Relaxed structures from a DFT study of interstitial H at the (211) twin boundary in θ-CuAl2

They can include metastable forms and reference structures, such as a clean host or a free molecule. Learned potentials proposed many of the starting structures, and made any amorphous part.

A slab (Al96Cu48H), relaxed in r2SCAN with the first 24 atoms held:
145
Lattice="6.8402 -4.8015 0 1.689 9.603 0 0 0 39.64" pbc="T T F"
Cu 1.571 2.317 17.955
Cu 2.416 7.118 17.955
Al 5.417 0.649 18.338
Al 6.262 5.45 18.338
Al 0.703 0.057 18.611
Al 1.547 4.858 18.611
Al 2.96 -1.743 18.666
Al 3.805 3.059 18.666
Al 6.166 -2.003 18.966
Al 7.01 2.799 18.966
Cu 3.075 0.682 19.226
Cu 3.92 5.484 19.226
Cu 1.445 2.041 20.403
Cu 2.289 6.843 20.403
Al 4.431 -0.789 20.708
Al 5.276 4.013 20.708
Al 5.963 -3.666 20.989
Al 6.808 1.135 20.989
Al 1.511 -0.405 21.178
Al 2.356 4.396 21.178
Al 3.778 1.839 21.382
Al 4.623 6.64 21.382
Cu 6.763 -1.296 21.505
Cu 7.607 3.505 21.505
H 0.932 2.22 5.947
Cu 6.273 -2.036 6.445
Cu 7.099 2.801 6.484
Al 3.509 1.069 6.936
Al 4.166 5.904 6.864
Al 6.227 0.417 7.045
Al 7.029 5.237 6.994
Al 2.537 8.296 7.05
Al 1.659 3.565 7.137
Al 4.884 3.306 7.238
Al 4.069 -1.621 7.271
Cu 0.96 1.172 7.397
Cu 1.737 6.01 7.487
Cu 2.403 -0.288 8.693
Cu 3.228 4.553 8.748
Al 6.289 -2.092 8.961
Al 7.109 2.728 8.974
Al 4.777 0.542 9.337
Al 5.607 5.369 9.297
Al 2.409 2.176 9.384
Al 3.241 7.004 9.423
Al 0.089 0.069 9.645
Al 0.904 4.886 9.687
Cu 4.756 3.042 9.835
Cu 3.93 -1.761 9.858
Cu 5.414 -3.232 11.06
Cu 6.239 1.59 11.085
Al 2.414 -0.247 11.258
Al 3.263 4.56 11.281
Al 0.905 2.419 11.565
Al 1.742 7.222 11.592
Al 5.392 -0.759 11.71
Al 6.233 4.054 11.687
Al 3.903 1.892 11.997
Al 4.76 6.699 11.995
Cu 0.063 0.09 12.219
Cu 0.897 4.894 12.226
Cu 2.395 3.417 13.376
Cu 3.246 8.222 13.383
Al 5.407 -3.165 13.613
Al 6.239 1.64 13.623
Al 3.899 -0.517 13.936
Al 4.743 4.284 13.929
Al 1.568 1.096 14
Al 2.417 5.899 13.998
Al 6.886 -1.027 14.347
Al 7.737 3.773 14.344
Cu 3.9 1.954 14.553
Cu 4.755 6.754 14.551
Cu 5.386 0.509 15.755
Cu 6.234 5.308 15.751
Al 2.403 3.473 15.912
Al 3.25 8.271 15.912
Al 6.879 -3.414 16.195
Al 7.725 1.388 16.19
Al 4.514 -1.817 16.408
Al 5.359 2.985 16.405
Al 3.058 0.781 16.674
Al 3.905 5.58 16.672
Cu 6.896 -0.932 16.893
Cu 7.74 3.869 16.895
Cu 5.306 0.255 22.737
Cu 6.151 5.056 22.737
Al 1.437 2.012 22.946
Al 2.28 6.814 22.947
Al 5.288 -2.231 23.384
Al 2.982 -0.615 23.352
Al 6.133 2.57 23.385
Al 3.826 4.186 23.353
Al 7.614 -0.129 23.689
Al 8.459 4.673 23.689
Cu 3.783 1.712 23.921
Cu 4.627 6.513 23.92
Cu 2.275 3.175 25.079
Cu 3.119 7.977 25.079
Al 5.281 0.173 25.29
Al 6.125 4.974 25.29
Al 6.777 -2.479 25.614
Al 7.621 2.323 25.614
Al 2.279 0.709 25.733
Al 3.124 5.511 25.734
Al 3.783 -1.952 26.024
Al 4.628 2.85 26.025
Cu 7.62 -0.153 26.241
Cu 8.464 4.649 26.241
Cu 5.279 -3.488 27.416
Cu 6.124 1.313 27.416
Al 2.283 3.129 27.643
Al 3.127 7.931 27.643
Al 6.114 -1.158 28.04
Al 3.774 0.473 27.96
Al 6.959 3.644 28.041
Al 4.618 5.274 27.96
Al 0.789 0.984 28.366
Al 1.633 5.785 28.366
Cu 3.777 -1.999 28.564
Cu 4.622 2.803 28.564
Cu 2.296 -0.524 29.79
Cu 3.14 4.277 29.792
Al 5.291 -3.508 29.98
Al 6.135 1.295 29.981
Al 0.776 3.426 30.21
Al 1.621 8.228 30.211
Al 3.147 1.791 30.334
Al 3.99 6.593 30.334
Al 4.647 -0.863 30.665
Al 5.491 3.939 30.667
Cu 0.771 0.964 30.916
Cu 1.615 5.767 30.916
Cu 6.135 -2.359 32.164
Cu 6.979 2.442 32.165
Al 2.432 -0.303 32.39
Al 3.277 4.501 32.393
Al 6.933 -0.044 32.589
Al 7.777 4.757 32.587
Al 5.432 6.5 32.649
Al 4.587 1.699 32.651
Al 1.741 2.35 32.751
Al 2.584 7.15 32.754
Cu 4.655 -0.749 33.154
Cu 5.499 4.052 33.156
